Relaxed point defects in AgGaTeSe (I212121)

Each is one defect in a periodic cell, named by the atoms that it adds and removes. Nearby atoms may have rearranged, and its site needn't be the most stable one. Unless it was free, the lattice is the bulk crystal's, which may come from another functional.

One interstitial O atom (Ag12Ga12OSe12Te12, charge -2), loosely relaxed in r2SCAN+rVV10:
49
Lattice="-3.027 -9.4271 -5.7189 3.027 -9.4271 5.7189 -12.1082 0 0" pbc="T T T"
Ga -12.137 -10.992 -4.351
Ag -2.969 -7.892 -4.309
Ag -8.917 -7.721 -4.342
Te -4.777 -9.519 -3.024
Te -10.686 -9.363 -2.896
Te -1.487 -6.191 -2.753
Te -1.482 -12.456 -2.708
Te -7.429 -6.149 -2.694
Te -7.528 -12.424 -2.504
Ga -12.159 -14.21 -1.404
Ga -12.191 -7.869 -1.369
Ga -6.013 -7.939 -1.4
Ga -6.137 -14.219 -1.337
Ag -3.279 -4.576 -1.331
Ag -3.346 -10.901 -1.186
Ag -9.333 -4.638 -1.222
Ag -9.396 -10.877 -1.034
Ga -5.699 -1.947 -1.039
Se -7.599 -15.617 0.029
Se -1.484 -15.618 -0.037
Se -10.595 -12.982 -0.001
Se -4.54 -12.978 -0.004
Se -7.544 -9.248 0.02
Se -1.536 -9.248 -0.023
Se -10.594 -6.609 -0.002
Se -4.542 -6.613 -0.003
O -4.538 -3.064 -0.001
Se -7.702 -2.963 0.043
Se -1.375 -2.964 -0.048
Se -10.594 -0.197 -0.002
Se -4.538 -0.045 -0.003
Ag 0.308 -10.88 1.033
Ga -3.377 -1.947 1.036
Ag -5.734 -10.902 1.181
Ag 0.255 -4.639 1.22
Ga -2.944 -14.219 1.331
Ag -5.802 -4.572 1.331
Ga -9.029 -14.21 1.401
Ga -8.998 -7.871 1.365
Ga -3.069 -7.939 1.393
Te -1.55 -12.43 2.502
Te -7.599 -12.457 2.705
Te -7.594 -6.192 2.747
Te -1.653 -6.147 2.686
Te -10.505 -9.365 2.89
Te -4.301 -9.521 3.018
Ga -9.051 -10.991 4.347
Ag -6.11 -7.894 4.301
Ag -0.164 -7.72 4.331

One interstitial O atom (Ag12Ga12OSe12Te12), loosely relaxed in r2SCAN+rVV10:
49
Lattice="-3.027 -9.4271 -5.7189 3.027 -9.4271 5.7189 -12.1082 0 0" pbc="T T T"
Ag -8.854 -7.715 -4.622
Ag -2.984 -7.691 -4.597
Ga -11.997 -10.941 -4.395
Ga -5.96 -11.139 -4.34
Te -4.637 -9.352 -3.014
Te -10.563 -9.3 -2.986
Te -7.43 -12.635 -2.812
Te -13.47 -12.374 -2.792
Te -13.574 -6.227 -2.833
Te -7.552 -6.148 -2.827
Ga -6.227 -7.94 -1.499
Ga -12.149 -14.137 -1.398
Ga -12.18 -7.942 -1.45
Ag -9.239 -11.06 -1.349
Ag -3.283 -10.977 -1.285
Ga -5.941 -14.08 -1.22
Ag -3.24 -4.789 -1.174
Ag -9.389 -4.723 -1.157
Se -1.655 -15.461 -0.133
Se -7.649 -9.302 -0.063
Se -1.508 -9.342 -0.08
Se -4.727 -6.691 -0.116
Se -7.621 -2.975 -0.078
Se -7.566 -15.491 -0.049
Se -10.596 -12.877 -0.006
Se -10.669 -6.683 0.014
Se -1.484 -3.059 -0.026
Se -10.622 -0.277 0.015
Se -4.631 -0.468 0.141
Se -4.586 -12.667 0.221
Ga -3.04 -7.918 1.111
Ag -5.909 -4.652 1.123
Ag 0.489 -4.507 1.056
Ag 0.204 -10.943 1.232
Ga -9.027 -14.16 1.362
Ga -2.977 -14.086 1.389
Ag -5.95 -10.685 1.422
Ga -9.052 -7.912 1.365
O -2.3 -6.287 1.563
Te -7.646 -6.193 2.736
Te -7.625 -12.485 2.793
Te -1.503 -12.502 2.822
Te 1.575 -9.354 2.976
Te -4.327 -9.167 3.009
Te -1.138 -5.937 3.078
Ga -3.075 -11.055 4.306
Ga -9.119 -11.047 4.368
Ag -0.438 -8.099 4.486
Ag -6.305 -7.779 4.506

One interstitial O atom (Ag12Ga12OSe12Te12, charge -1, atomic moments summing to 0.8 μB), loosely relaxed in r2SCAN+rVV10:
49
Lattice="-3.027 -9.4271 -5.7189 3.027 -9.4271 5.7189 -12.1082 0 0" pbc="T T T"
Ag -8.883 -7.741 -4.405
Ga -12.124 -10.984 -4.345
Ag -2.974 -7.925 -4.318
Te -4.782 -9.539 -3.032
Te -10.708 -9.304 -2.922
Te -1.53 -6.187 -2.76
Te -1.477 -12.442 -2.713
Te -7.415 -6.159 -2.736
Te -7.55 -12.408 -2.492
Ga -12.138 -14.181 -1.413
Ga -5.988 -7.925 -1.421
Ga -6.156 -14.228 -1.305
Ga -12.222 -7.856 -1.341
Ag -9.344 -4.678 -1.276
Ag -3.221 -4.507 -1.345
Ag -3.343 -10.889 -1.185
Ag -9.423 -10.817 -1.054
Ga -5.709 -2.02 -1.051
Se -1.454 -15.621 -0.054
Se -7.629 -15.622 0.048
Se -4.541 -12.968 -0.004
Se -10.595 -12.936 -0.002
Se -7.524 -9.239 -0.003
Se -1.556 -9.236 0.001
Se -10.595 -6.602 -0.002
Se -4.54 -6.573 -0.005
O -4.538 -3.208 -0.002
Se -7.725 -2.987 0.011
Se -1.353 -2.987 -0.014
Se -10.595 -0.21 -0.002
Se -4.541 -0.153 -0.002
Ga -3.37 -2.02 1.047
Ag 0.34 -10.818 1.051
Ag -5.737 -10.89 1.181
Ga -2.928 -14.228 1.299
Ga -8.967 -7.856 1.336
Ag 0.266 -4.677 1.275
Ag -5.856 -4.51 1.339
Ga -9.05 -14.181 1.408
Ga -3.094 -7.922 1.416
Te -1.533 -12.409 2.487
Te -7.602 -12.444 2.71
Te -1.665 -6.157 2.731
Te -7.549 -6.186 2.754
Te -10.481 -9.306 2.916
Te -4.298 -9.537 3.027
Ga -9.064 -10.985 4.34
Ag -6.107 -7.925 4.312
Ag -0.198 -7.739 4.397
